Relaxed point defects in TeO3 (Fd-3m)

Each is one defect in a periodic cell, named by the atoms that it adds and removes. Nearby atoms may have rearranged, and its site needn't be the most stable one. Unless it was free, the lattice is the bulk crystal's, which may come from another functional.

One O vacancy (O47Te16, charge +2), loosely relaxed in r2SCAN+rVV10:
63
Lattice="0 10.0027 0 -10.0027 0 0 0 0 10.0027" pbc="T T T"
Te -4.981 4.997 0.009
O -6.276 3.69 0.725
O -1.225 8.737 0.749
O -1.785 6.246 1.249
O -5.738 6.252 1.248
O -3.76 8.238 1.233
O -8.636 9.354 1.19
O -0.695 1.239 1.258
O -8.668 3.175 1.28
O -3.774 4.255 1.276
O -1.24 3.751 1.745
O -6.262 8.814 1.778
Te -0.024 2.507 2.504
Te -2.5 5.002 2.5
Te -4.978 7.499 2.493
Te -7.595 9.82 2.683
O -8.639 1.306 3.155
O -3.758 6.243 3.228
O -6.261 0.729 3.685
O -9.273 3.74 3.727
O -3.196 3.743 3.748
O -1.232 5.725 3.731
O -6.312 6.84 3.688
O -4.278 8.755 3.746
O -1.228 1.747 3.76
O -8.412 8.662 3.838
O -3.763 1.268 4.263
O -8.712 6.208 4.296
Te -4.979 0.007 4.999
Te -2.495 2.5 5.009
Te -0.005 4.996 4.992
Te -7.492 7.453 5.047
O -1.224 3.729 5.726
O -6.317 8.818 5.653
O -5.736 1.25 6.25
O -8.702 4.303 6.194
O -6.642 6.255 6.247
O -1.787 1.246 6.253
O -3.751 3.228 6.253
O -0.706 6.247 6.251
O -8.713 8.204 6.292
O -3.763 9.268 6.259
O -6.308 3.689 6.845
O -1.235 8.764 6.775
Te -7.487 5.053 7.446
Te -4.98 2.49 7.503
Te -0.006 7.506 7.502
Te -2.501 9.997 7.497
O -3.769 1.225 8.243
O -8.704 6.302 8.193
O -1.238 0.75 8.745
O -8.411 3.847 8.651
O -6.269 1.774 8.818
O -4.279 3.74 8.761
O -6.305 5.657 8.807
O -1.229 6.772 8.765
O -9.274 8.77 8.76
O -3.197 8.752 8.758
O -8.67 1.218 9.323
O -3.753 6.248 9.276
Te -7.607 2.688 9.811
Te -2.495 7.492 10.001
Te -0.025 9.996 9.991

One O vacancy (O47Te16, charge +1, atomic moments summing to 0.8 μB), loosely relaxed in r2SCAN+rVV10:
63
Lattice="0 10.0027 0 -10.0027 0 0 0 0 10.0027" pbc="T T T"
Te -4.984 4.993 0.009
O -6.252 3.704 0.736
O -1.236 8.729 0.735
O -5.726 6.249 1.248
O -1.786 6.241 1.247
O -3.742 8.22 1.238
O -8.689 9.311 1.186
O -0.704 1.235 1.262
O -8.72 3.205 1.282
O -3.76 4.266 1.273
O -1.255 3.75 1.759
O -6.234 8.792 1.762
Te -0.029 2.508 2.508
Te -2.5 5.004 2.507
Te -4.981 7.499 2.493
Te -7.554 9.901 2.598
O -8.684 1.315 3.184
O -3.759 6.243 3.232
O -6.231 0.74 3.701
O -9.293 3.758 3.74
O -1.241 5.733 3.74
O -6.296 6.823 3.702
O -4.276 8.751 3.748
O -1.236 1.761 3.768
O -3.201 3.748 3.756
O -8.323 8.712 3.788
O -3.743 1.262 4.278
O -8.732 6.235 4.295
Te -4.98 0.007 4.996
Te -2.493 2.506 5.014
Te -0.007 5.005 4.997
Te -7.494 7.478 5.023
O -1.233 3.743 5.733
O -6.297 8.803 5.67
O -5.725 1.252 6.247
O -8.722 4.303 6.217
O -6.691 6.257 6.246
O -1.786 1.249 6.258
O -3.749 3.229 6.257
O -0.723 6.25 6.251
O -8.733 8.208 6.266
O -3.761 9.267 6.257
O -6.29 3.707 6.825
O -1.243 8.757 6.77
Te -4.984 2.491 7.503
Te -7.489 5.034 7.465
Te -0.006 7.503 7.496
Te -2.501 9.992 7.496
O -3.759 1.227 8.23
O -8.721 6.283 8.194
O -1.253 0.738 8.748
O -8.331 3.805 8.695
O -9.292 8.76 8.743
O -6.252 1.767 8.793
O -4.279 3.739 8.76
O -6.29 5.673 8.794
O -1.236 6.766 8.755
O -3.203 8.745 8.752
O -8.716 1.212 9.301
O -3.752 6.243 9.274
Te -7.575 2.615 9.886
Te -2.495 7.486 9.994
Te -0.03 9.991 9.993

One Te vacancy (O48Te15, charge -6), loosely relaxed in r2SCAN+rVV10:
63
Lattice="0 10.0027 0 -10.0027 0 0 0 0 10.0027" pbc="T T T"
Te -7.58 2.421 0.003
Te -5.005 5.006 0
O -6.262 3.748 0.618
O -1.26 8.731 0.692
O -0.648 1.28 1.229
O -8.712 9.354 1.229
O -6.662 1.357 1.341
O -8.651 3.338 1.336
O -3.805 4.249 1.29
O -5.757 6.206 1.29
O -1.813 6.233 1.285
O -3.76 8.187 1.29
O -1.256 3.798 1.812
O -6.193 8.753 1.813
Te -7.572 0.009 2.411
Te -9.994 2.424 2.408
Te -2.502 4.999 2.502
Te -4.999 7.503 2.505
O -3.793 6.208 3.243
O -8.649 1.352 3.316
O -6.258 0.62 3.745
O -9.38 3.742 3.738
O -1.271 1.802 3.764
O -3.231 3.766 3.774
O -1.299 5.75 3.812
O -6.234 6.771 3.774
O -8.197 8.732 3.764
O -4.247 8.699 3.819
O -8.717 6.203 4.25
O -3.799 1.283 4.253
Te -2.491 2.488 5.001
Te -10 4.996 4.999
Te -7.512 7.51 5.001
Te -5.002 10 5.007
O -1.283 3.793 5.749
O -6.207 8.715 5.755
O -5.756 1.301 6.192
O -1.803 1.266 6.235
O -3.766 3.231 6.228
O -8.699 4.244 6.187
O -6.771 6.234 6.227
O -8.735 8.196 6.235
O -0.62 6.253 6.26
O -3.746 9.38 6.268
O -1.355 8.647 6.686
O -6.207 3.793 6.761
Te -4.999 2.501 7.5
Te -7.502 5 7.498
Te -0.011 7.572 7.59
Te -2.425 9.994 7.594
O -3.8 1.256 8.192
O -8.75 6.197 8.188
O -6.235 1.816 8.718
O -8.187 3.763 8.714
O -4.25 3.804 8.714
O -6.204 5.757 8.712
O -1.355 6.66 8.662
O -3.336 8.651 8.669
O -1.281 0.65 8.771
O -9.355 8.715 8.769
O -8.736 1.264 9.312
O -3.746 6.261 9.384
Te -2.419 7.578 10.002

One Te vacancy (O48Te15, charge -4, atomic moments summing to 1.7 μB), loosely relaxed in r2SCAN+rVV10:
63
Lattice="0 10.0027 0 -10.0027 0 0 0 0 10.0027" pbc="T T T"
Te -4.976 5.081 -0.001
Te -7.474 2.491 0.083
Te -2.378 7.604 0.062
O -6.276 3.876 0.666
O -1.175 8.719 0.75
O -8.555 9.552 1.004
O -0.753 1.311 1.142
O -8.69 3.313 1.31
O -3.822 4.295 1.303
O -1.816 6.232 1.312
O -5.743 6.308 1.253
O -3.725 8.234 1.333
O -6.602 1.49 1.487
O -1.261 3.831 1.821
O -6.148 8.85 1.834
Te -7.512 0.074 2.437
Te -0.067 2.403 2.363
Te -2.523 5.007 2.529
Te -4.984 7.54 2.518
O -8.764 1.26 3.257
O -3.8 6.234 3.267
O -8.226 8.676 3.601
O -1.333 1.764 3.716
O -9.368 3.658 3.733
O -6.254 6.776 3.742
O -3.259 3.748 3.774
O -1.315 5.708 3.847
O -6.357 0.687 3.874
O -4.301 8.724 3.865
O -8.741 6.152 4.216
O -3.86 1.27 4.302
Te -7.562 7.489 4.931
Te -2.513 2.457 4.982
Te -9.997 4.915 4.977
Te -5.065 10.001 5.064
O -1.255 3.693 5.742
O -6.334 8.733 5.739
O -8.864 8.17 6.097
O -1.82 1.159 6.162
O -3.742 3.222 6.247
O -8.7 4.222 6.216
O -6.822 6.235 6.2
O -5.737 1.264 6.335
O -0.66 6.119 6.28
O -3.863 9.311 6.34
O -1.48 8.514 6.598
O -6.191 3.775 6.821
Te -7.499 5.001 7.503
Te -0.085 7.504 7.473
Te -2.442 9.922 7.51
Te -4.93 2.514 7.561
O -3.606 1.318 8.224
O -8.726 6.284 8.186
O -9.522 8.886 8.55
O -1.026 0.418 8.591
O -8.18 3.713 8.724
O -4.213 3.847 8.742
O -6.21 5.777 8.703
O -1.316 6.69 8.695
O -3.279 8.721 8.743
O -6.093 1.835 8.865
O -3.722 6.329 9.374
O -8.536 1.107 9.504

One Te vacancy (O48Te15, charge -5, atomic moments summing to 0.9 μB), loosely relaxed in r2SCAN+rVV10:
63
Lattice="0 10.0027 0 -10.0027 0 0 0 0 10.0027" pbc="T T T"
Te -4.976 5.028 0.019
Te -2.393 7.599 0.068
O -6.243 3.771 0.634
O -1.236 8.739 0.78
O -8.674 9.3 1.146
O -0.704 1.307 1.16
O -6.685 1.354 1.327
O -8.658 3.316 1.328
O -3.799 4.261 1.32
O -5.738 6.216 1.313
O -1.803 6.22 1.311
O -3.759 8.197 1.322
O -1.244 3.814 1.838
O -6.165 8.773 1.834
Te -0.014 2.404 2.375
Te -7.587 9.99 2.371
Te -2.5 5 2.533
Te -4.993 7.506 2.534
O -8.714 1.283 3.264
O -3.773 6.226 3.277
O -6.313 0.656 3.747
O -1.293 1.77 3.728
O -9.348 3.684 3.747
O -8.227 8.703 3.714
O -3.23 3.756 3.796
O -6.243 6.773 3.789
O -1.296 5.711 3.857
O -4.286 8.702 3.865
O -3.824 1.271 4.265
O -8.727 6.173 4.257
Te -5.069 0.023 5.006
Te -2.488 2.449 4.987
Te -9.978 4.932 5.004
Te -7.552 7.512 4.978
O -6.319 8.777 5.748
O -1.227 3.688 5.753
O -1.815 1.15 6.168
O -5.733 1.331 6.237
O -3.715 3.227 6.246
O -8.672 4.27 6.237
O -6.775 6.287 6.24
O -8.856 8.188 6.154
O -0.651 6.128 6.31
O -3.88 9.352 6.32
O -1.5 8.506 6.595
O -6.176 3.826 6.826
Te -4.94 2.525 7.531
Te -7.476 5.065 7.529
Te -0.09 7.537 7.502
Te -2.468 9.911 7.51
O -3.631 1.308 8.206
O -8.693 6.376 8.2
O -1.066 0.403 8.602
O -9.593 8.94 8.591
O -4.197 3.833 8.734
O -6.165 5.808 8.729
O -1.313 6.691 8.713
O -3.308 8.689 8.725
O -6.133 1.828 8.772
O -8.179 3.876 8.771
O -8.686 1.326 9.226
O -3.711 6.289 9.412
Te -7.55 2.458 9.997

One Te vacancy (O48Te15, charge -3, atomic moments summing to 2.6 μB), loosely relaxed in r2SCAN+rVV10:
63
Lattice="0 10.0027 0 -10.0027 0 0 0 0 10.0027" pbc="T T T"
Te -7.439 2.487 0.027
Te -2.387 7.562 0.087
O -6.346 3.92 0.645
O -1.165 8.606 0.84
O -8.769 3.25 1.186
O -1.837 6.086 1.248
O -5.795 6.327 1.216
O -8.748 9.866 1.153
O -0.526 1.075 1.325
O -3.885 4.24 1.273
O -3.729 8.224 1.377
O -6.589 1.513 1.463
O -1.358 3.617 1.779
O -6.239 8.858 1.815
Te -7.47 0.159 2.519
Te -9.982 2.454 2.454
Te -2.577 4.924 2.493
Te -5.034 7.523 2.506
O -3.871 6.159 3.215
O -8.611 1.451 3.367
O -9.339 3.85 3.612
O -1.234 1.755 3.743
O -3.276 3.664 3.748
O -6.35 6.803 3.702
O -8.251 8.816 3.685
O -1.384 5.649 3.81
O -6.235 0.741 3.856
O -4.341 8.665 3.886
O -8.854 6.297 4.219
O -3.761 1.187 4.304
Te -2.474 2.428 4.983
Te -0.02 4.976 4.964
Te -7.592 7.545 4.956
Te -5.021 9.982 5.086
O -1.187 3.651 5.698
O -6.35 8.779 5.75
O -8.679 4.252 6.13
O -1.792 1.132 6.152
O -3.692 3.232 6.231
O -6.832 6.248 6.171
O -8.851 8.192 6.186
O -5.682 1.283 6.324
O -0.729 6.123 6.279
O -3.866 9.285 6.4
O -1.48 8.51 6.632
O -6.17 3.778 6.781
Te -4.892 2.541 7.541
Te -7.497 4.988 7.458
Te -0.109 7.476 7.505
Te -2.421 9.928 7.532
O -3.557 1.357 8.214
O -8.77 6.211 8.168
O -0.972 0.469 8.547
O -8.17 3.641 8.636
O -4.21 3.893 8.71
O -6.241 5.779 8.678
O -1.364 6.652 8.695
O -9.58 8.8 8.663
O -3.229 8.784 8.828
O -6.016 1.851 8.877
O -8.431 1.044 9.403
O -3.783 6.378 9.371
Te -5.009 5.095 9.98

One Te vacancy (O48Te15, charge -1, atomic moments summing to 2.5 μB), loosely relaxed in r2SCAN+rVV10:
63
Lattice="0 10.0027 0 -10.0027 0 0 0 0 10.0027" pbc="T T T"
Te -5.026 4.964 0.009
O -1.447 8.843 0.625
O -6.339 3.773 0.686
O -8.822 3.186 1.15
O -9.079 0.216 1.199
O -6.668 1.303 1.212
O -5.808 6.216 1.23
O -3.897 8.168 1.193
O -3.834 4.212 1.317
O -1.84 6.232 1.304
O -0.229 0.744 1.727
O -1.308 3.62 1.827
O -6.402 8.76 1.771
Te -7.448 0.184 2.547
Te -2.551 4.955 2.528
Te -5.089 7.484 2.466
Te -9.893 2.541 2.582
O -3.867 6.184 3.204
O -8.414 1.604 3.406
O -9.257 3.969 3.636
O -6.056 0.78 3.672
O -6.37 6.811 3.705
O -4.312 8.703 3.725
O -8.279 8.914 3.729
O -3.185 3.691 3.822
O -1.353 5.713 3.819
O -1.092 1.769 3.864
O -8.879 6.407 4.25
O -3.592 1.172 4.304
Te -0.003 5.059 5.001
Te -7.571 7.592 4.976
Te -4.936 9.999 4.98
Te -2.4 2.45 5.076
O -1.121 3.696 5.743
O -6.305 8.849 5.65
O -8.638 4.339 6.126
O -5.64 1.312 6.17
O -6.782 6.323 6.198
O -8.792 8.259 6.236
O -3.784 9.237 6.243
O -3.641 3.216 6.315
O -0.722 6.175 6.327
O -1.727 1.2 6.357
O -1.388 8.579 6.658
O -6.152 3.801 6.763
Te -4.948 2.49 7.504
Te -7.451 5.037 7.452
Te -0.05 7.516 7.528
Te -2.505 9.86 7.543
O -3.729 1.189 8.224
O -8.709 6.283 8.182
O -8.2 3.741 8.647
O -3.398 8.541 8.618
O -6.237 1.768 8.679
O -6.201 5.731 8.711
O -9.439 8.833 8.701
O -4.266 3.678 8.824
O -1.277 6.701 8.762
O -1.21 0.134 8.898
O -8.723 1.212 9.263
O -3.716 6.126 9.319
Te -7.514 2.478 9.926
Te -2.54 7.485 9.974

One interstitial Te atom (O48Te17, charge +4), loosely relaxed in r2SCAN+rVV10:
65
Lattice="0 10.0027 0 -10.0027 0 0 0 0 10.0027" pbc="T T T"
O -6.163 3.577 0.712
O -1.421 8.841 0.717
O -6.863 1.145 1.14
O -3.855 8.139 1.146
O -8.685 3.305 1.245
O -0.819 1.339 1.329
O -3.667 4.18 1.333
O -1.697 6.321 1.254
O -5.666 6.049 1.357
O -8.958 9.35 1.364
O -6.392 8.615 1.667
O -1.385 3.62 1.839
Te -2.828 2.175 2.168
Te -9.765 2.53 2.527
Te -2.477 5.238 2.53
Te -5.077 7.489 2.458
Te -7.513 9.934 2.46
O -8.679 1.257 3.302
O -3.762 6.312 3.3
O -6.159 0.718 3.576
O -1.382 1.831 3.616
O -3.17 3.613 3.618
O -4.282 8.833 3.582
O -9.284 3.797 3.775
O -1.228 5.724 3.794
O -6.23 6.801 3.787
O -8.204 8.79 3.794
O -3.664 1.327 4.18
O -8.74 6.283 4.279
Te -5.016 9.983 4.919
Te -7.486 7.524 5.036
Te -9.94 5.068 5.069
Te -2.473 2.522 5.236
O -1.213 3.777 5.721
O -6.222 8.783 5.723
O -5.661 1.363 6.047
O -3.639 9.333 6.051
O -1.696 1.244 6.318
O -3.75 3.302 6.317
O -8.729 4.275 6.272
O -6.758 6.272 6.27
O -0.728 6.269 6.284
O -8.733 8.249 6.276
O -6.218 3.792 6.806
O -1.21 8.78 6.81
Te -5.071 2.459 7.489
Te -7.482 5.035 7.52
Te -9.968 7.519 7.526
Te -2.543 9.928 7.491
O -3.856 1.144 8.135
O -8.729 6.271 8.249
O -6.39 1.664 8.61
O -3.338 8.612 8.616
O -1.427 0.721 8.842
O -4.277 3.578 8.839
O -8.203 3.793 8.781
O -6.217 5.721 8.778
O -1.206 6.799 8.79
O -9.281 8.784 8.785
O -8.959 1.366 9.327
O -3.634 6.046 9.334
Te -7.515 2.459 9.926
Te -2.541 7.489 9.932
Te -5.017 4.918 9.982
Te -0.083 9.989 9.983

O in place of one Te atom (O49Te15, charge +2), loosely relaxed in r2SCAN+rVV10:
64
Lattice="0 10.0027 0 -10.0027 0 0 0 0 10.0027" pbc="T T T"
Te -5.033 5.039 0.05
Te -7.398 2.58 0.061
O -0.992 8.61 0.256
O -9.433 0.483 0.461
O -6.219 3.798 0.854
O -0.509 1.166 1.145
O -8.706 9.428 1.142
O -8.736 3.209 1.245
O -3.73 4.311 1.239
O -1.759 6.211 1.156
O -6.741 1.28 1.281
O -5.687 6.272 1.345
O -3.649 8.228 1.299
O -1.25 3.659 1.741
O -6.207 8.773 1.814
Te -9.948 2.52 2.535
Te -2.464 4.984 2.472
Te -7.402 0.041 2.562
Te -4.932 7.518 2.57
O -8.761 1.197 3.195
O -3.635 6.289 3.257
O -1.079 5.62 3.593
O -1.255 1.723 3.67
O -9.106 3.698 3.747
O -8.224 8.726 3.692
O -6.241 0.841 3.793
O -3.175 3.767 3.762
O -4.288 8.817 3.791
O -6.168 6.825 3.867
O -3.755 1.25 4.309
O -8.7 6.234 4.306
Te -9.923 4.915 4.931
Te -5.05 0.054 5.036
Te -2.478 2.473 4.98
Te -7.513 7.536 5.03
O -1.101 3.596 5.635
O -6.412 8.909 5.743
O -0.873 6.08 6.076
O -1.777 1.153 6.199
O -5.712 1.341 6.276
O -3.656 3.254 6.281
O -8.726 4.303 6.279
O -8.922 8.213 6.25
O -3.925 9.231 6.312
O -6.807 6.382 6.382
O -1.485 8.549 6.587
O -6.182 3.868 6.837
Te -0.247 7.309 7.299
Te -2.582 9.931 7.419
Te -4.945 2.567 7.516
Te -7.514 5.044 7.548
O -3.659 1.297 8.219
O -8.91 6.286 8.214
O -1.477 6.597 8.549
O -0.997 0.269 8.575
O -6.215 1.822 8.78
O -8.221 3.724 8.76
O -4.285 3.791 8.811
O -3.247 8.788 8.786
O -6.398 5.754 8.91
O -0.477 9.008 8.99
O -3.911 6.32 9.234
O -8.722 1.194 9.426
Te -2.569 7.43 9.934

O in place of one Te atom (O49Te15, charge -2), loosely relaxed in r2SCAN+rVV10:
64
Lattice="0 10.0027 0 -10.0027 0 0 0 0 10.0027" pbc="T T T"
Te -2.374 7.609 0.062
Te -7.379 2.573 0.192
O -7.839 9.787 0.548
O -0.586 9.916 0.536
O -6.401 4.087 0.763
O -1.235 1.07 1.073
O -8.954 3.195 1.124
O -1.758 6.217 1.235
O -5.716 6.504 1.238
O -1.013 8.712 1.155
O -3.883 4.43 1.257
O -3.556 8.295 1.444
O -1.424 3.675 1.648
O -6.642 1.751 1.787
O -5.918 9.049 1.903
Te -0.213 2.349 2.328
Te -7.387 0.098 2.504
Te -2.532 4.998 2.467
Te -4.886 7.602 2.588
O -9.08 0.91 2.915
O -3.681 6.296 3.274
O -8.144 8.552 3.419
O -1.555 1.741 3.533
O -9.416 3.492 3.681
O -3.344 3.794 3.712
O -1.198 5.598 3.674
O -6.17 6.767 3.753
O -4.258 8.758 3.984
O -6.551 0.651 4.104
O -8.688 6.029 4.149
O -4.106 1.367 4.302
Te -2.652 2.479 4.912
Te -9.987 4.844 4.949
Te -7.555 7.416 4.9
Te -5.088 9.987 5.22
O -1.301 3.638 5.635
O -1.954 1.041 5.85
O -6.325 8.643 5.783
O -8.899 8.129 5.977
O -3.791 3.257 6.237
O -8.724 4.074 6.16
O -0.706 6.116 6.188
O -6.877 6.152 6.182
O -5.799 1.216 6.506
O -3.881 9.366 6.552
O -1.475 8.538 6.673
O -6.22 3.722 6.831
Te -2.285 0.096 7.495
Te -7.561 4.904 7.472
Te -0.058 7.473 7.451
Te -4.924 2.537 7.617
O -8.883 6.019 8.141
O -0.905 0.934 8.246
O -3.522 1.476 8.233
O -9.381 8.61 8.637
O -8.151 3.511 8.695
O -4.291 3.967 8.747
O -6.34 5.802 8.701
O -1.358 6.712 8.725
O -2.954 9.074 9.036
O -5.988 1.852 9.085
O -3.828 6.53 9.336
O -8.467 0.899 9.997
Te -5.054 5.227 9.972

O in place of one Te atom (O49Te15, charge +1, atomic moments summing to 0.8 μB), loosely relaxed in r2SCAN+rVV10:
64
Lattice="0 10.0027 0 -10.0027 0 0 0 0 10.0027" pbc="T T T"
Te -7.414 2.532 0.043
Te -5.05 5.06 0.051
O -0.989 8.672 0.301
O -9.13 0.481 0.463
O -6.3 3.853 0.81
O -8.449 9.334 0.956
O -8.849 3.139 1.137
O -1.046 1.349 1.164
O -1.765 6.251 1.197
O -3.782 4.366 1.291
O -5.68 6.333 1.32
O -3.616 8.267 1.323
O -6.723 1.38 1.399
O -1.302 3.75 1.755
O -6.121 8.825 1.846
Te -0.082 2.428 2.414
Te -7.447 0.015 2.522
Te -2.48 5.02 2.51
Te -4.916 7.557 2.575
O -8.939 1.056 3.089
O -3.63 6.339 3.286
O -1.105 5.66 3.646
O -1.359 1.752 3.676
O -9.204 3.605 3.669
O -8.221 8.658 3.659
O -3.212 3.833 3.816
O -4.281 8.84 3.827
O -6.379 0.795 3.878
O -6.147 6.818 3.856
O -3.856 1.323 4.333
O -8.682 6.174 4.28
Te -9.919 4.855 4.895
Te -2.506 2.496 4.982
Te -7.51 7.502 5.003
Te -5.089 0.057 5.059
O -1.113 3.591 5.659
O -6.393 8.845 5.769
O -0.816 6.036 6.102
O -1.79 1.141 6.17
O -8.693 4.255 6.227
O -8.911 8.185 6.229
O -5.707 1.312 6.348
O -3.644 3.274 6.315
O -6.805 6.331 6.338
O -3.904 9.261 6.318
O -1.456 8.538 6.612
O -6.152 3.845 6.836
Te -0.217 7.29 7.305
Te -2.55 9.942 7.429
Te -7.501 5.006 7.522
Te -4.911 2.571 7.557
O -3.592 1.326 8.232
O -8.882 6.252 8.201
O -0.973 0.3 8.597
O -1.423 6.615 8.595
O -8.197 3.675 8.699
O -4.252 3.832 8.823
O -3.225 8.796 8.786
O -6.089 1.837 8.854
O -6.372 5.768 8.858
O -0.45 9.06 9.041
O -8.475 1.017 9.335
O -3.881 6.339 9.268
Te -2.543 7.465 9.96

O in place of one Te atom (O49Te15, charge -1, atomic moments summing to 0.9 μB), loosely relaxed in r2SCAN+rVV10:
64
Lattice="0 10.0027 0 -10.0027 0 0 0 0 10.0027" pbc="T T T"
Te -2.358 7.603 0.1
Te -7.373 2.597 0.183
O -7.852 9.806 0.515
O -0.565 9.936 0.599
O -6.361 4.082 0.76
O -1.223 1.113 1.066
O -8.948 3.203 1.128
O -5.697 6.494 1.223
O -1.044 8.75 1.203
O -3.856 4.427 1.274
O -1.729 6.241 1.292
O -3.579 8.296 1.433
O -1.411 3.691 1.684
O -6.638 1.743 1.752
O -5.956 9.023 1.881
Te -0.201 2.364 2.34
Te -7.395 0.106 2.478
Te -2.532 5.007 2.501
Te -4.907 7.595 2.583
O -9.072 0.929 2.912
O -3.695 6.303 3.286
O -8.174 8.585 3.427
O -1.522 1.716 3.561
O -9.39 3.498 3.69
O -3.328 3.787 3.739
O -1.22 5.596 3.734
O -6.202 6.773 3.734
O -4.3 8.763 3.972
O -6.546 0.706 4.062
O -8.717 6.04 4.17
O -4.076 1.347 4.31
Te -2.634 2.46 4.918
Te -7.579 7.433 4.879
Te -9.982 4.816 4.961
Te -5.137 9.999 5.184
O -1.255 3.571 5.656
O -6.409 8.7 5.765
O -1.961 1.014 5.9
O -8.968 8.114 5.954
O -8.712 4.121 6.211
O -6.86 6.187 6.167
O -3.75 3.242 6.264
O -0.721 6.023 6.262
O -5.778 1.241 6.49
O -3.964 9.301 6.525
O -1.605 8.405 6.621
O -6.191 3.751 6.864
Te -0.117 7.459 7.398
Te -2.386 9.969 7.436
Te -7.519 4.963 7.485
Te -4.9 2.537 7.623
O -0.783 0.607 8.123
O -8.777 6.225 8.14
O -3.481 1.411 8.218
O -9.592 8.835 8.504
O -8.161 3.618 8.731
O -6.275 5.828 8.696
O -4.24 3.921 8.783
O -1.262 6.724 8.801
O -6.003 1.854 9.044
O -2.968 9.036 9.026
O -3.757 6.49 9.338
O -8.463 0.924 9.953
Te -5.013 5.216 9.976

Te in place of one O atom (O47Te17, charge +2), loosely relaxed in r2SCAN+rVV10:
64
Lattice="0 10.0027 0 -10.0027 0 0 0 0 10.0027" pbc="T T T"
Te -2.371 7.315 0.003
Te -0.117 9.936 0.021
Te -4.964 5.009 0.079
Te -5.307 1.84 0.659
O -6.177 3.6 0.819
O -1.027 8.458 0.8
O -8.439 9.615 0.879
O -9.461 3.494 1.046
O -1.787 5.988 1.25
O -5.717 6.305 1.214
O -3.592 8.106 1.248
O -0.718 0.999 1.502
O -3.906 4.236 1.481
O -6.022 8.866 1.658
O -1.685 3.391 2.044
Te -7.323 0.106 2.393
Te -4.923 7.53 2.485
Te -0.119 2.48 2.567
Te -2.568 4.946 2.663
O -8.437 1.622 2.882
O -3.787 6.247 3.302
O -6.026 0.841 3.639
O -9.329 3.85 3.636
O -6.286 6.883 3.646
O -8.159 8.905 3.589
O -4.202 8.788 3.718
O -1.256 5.738 3.779
O -1.031 1.694 4.041
O -3.223 3.819 4.069
O -8.761 6.35 4.199
O -3.597 1.257 4.405
Te -7.51 7.59 4.913
Te -4.926 0.018 4.976
Te -9.948 5.043 4.972
Te -2.368 2.497 5.188
O -6.294 8.866 5.617
O -1.092 3.748 5.827
O -8.568 4.354 6.091
O -8.77 8.307 6.145
O -5.716 1.293 6.199
O -6.683 6.334 6.175
O -0.641 6.24 6.262
O -3.795 9.202 6.263
O -1.785 1.25 6.515
O -3.606 3.226 6.488
O -1.265 8.718 6.764
O -6.209 3.71 6.897
Te -7.421 5.095 7.41
Te -4.962 2.424 7.496
Te -9.951 7.532 7.459
Te -2.568 9.84 7.558
O -8.572 6.413 8.15
O -3.904 1.024 8.267
O -8.399 3.909 8.592
O -9.332 8.872 8.646
O -1.099 6.674 8.749
O -3.229 8.438 8.688
O -6.212 5.611 8.796
O -6.178 1.683 8.902
O -9.464 1.461 9.022
O -1.683 0.453 9.113
O -4.331 3.447 9.059
O -3.611 6.017 9.279
Te -8.258 2.613 9.898

Te in place of one O atom (O47Te17, charge +4), loosely relaxed in r2SCAN+rVV10:
64
Lattice="0 10.0027 0 -10.0027 0 0 0 0 10.0027" pbc="T T T"
Te -4.931 4.987 0.049
O -1.304 8.743 0.743
O -6.181 3.439 0.871
O -3.805 8.229 1.117
Te -5.471 1.321 1.21
O -8.737 9.284 1.17
O -0.708 1.244 1.255
O -8.784 3.245 1.296
O -5.737 6.246 1.257
O -1.814 6.243 1.253
O -3.813 4.262 1.393
O -6.169 9.027 1.653
O -1.32 3.742 1.777
Te -0.095 2.518 2.527
Te -4.942 7.527 2.458
Te -2.479 5.049 2.569
Te -7.697 9.904 2.588
O -8.732 1.322 3.205
O -3.72 6.334 3.259
O -6.166 0.867 3.454
O -6.311 6.94 3.622
O -4.271 8.902 3.606
O -9.289 3.74 3.735
O -1.179 5.762 3.746
O -1.301 1.756 3.759
O -8.353 8.697 3.795
O -3.202 3.843 3.854
O -3.803 1.39 4.27
O -8.66 6.209 4.292
Te -4.941 0.052 4.974
Te -9.964 5.002 5.003
Te -7.469 7.471 5.039
Te -2.47 2.556 5.053
O -6.331 8.913 5.554
O -1.168 3.732 5.762
O -5.733 1.261 6.246
O -8.649 4.288 6.201
O -3.73 9.249 6.173
O -1.816 1.246 6.258
O -3.7 3.263 6.345
O -0.662 6.239 6.26
O -6.6 6.265 6.256
O -8.671 8.219 6.291
O -1.194 8.751 6.738
O -6.31 3.616 6.95
Te -4.932 2.459 7.517
Te -7.462 5.049 7.459
Te -9.973 7.498 7.496
Te -2.484 9.936 7.455
O -3.815 1.112 8.24
O -8.655 6.305 8.209
O -8.359 3.814 8.688
O -3.207 8.658 8.668
O -1.319 0.727 8.756
O -1.181 6.737 8.763
O -9.301 8.765 8.757
O -4.281 3.588 8.921
O -6.321 5.552 8.905
O -6.181 1.649 9.05
O -3.709 6.163 9.245
O -8.779 1.192 9.255
Te -7.749 2.596 9.899
Te -2.474 7.451 9.948
Te -0.098 9.974 9.982
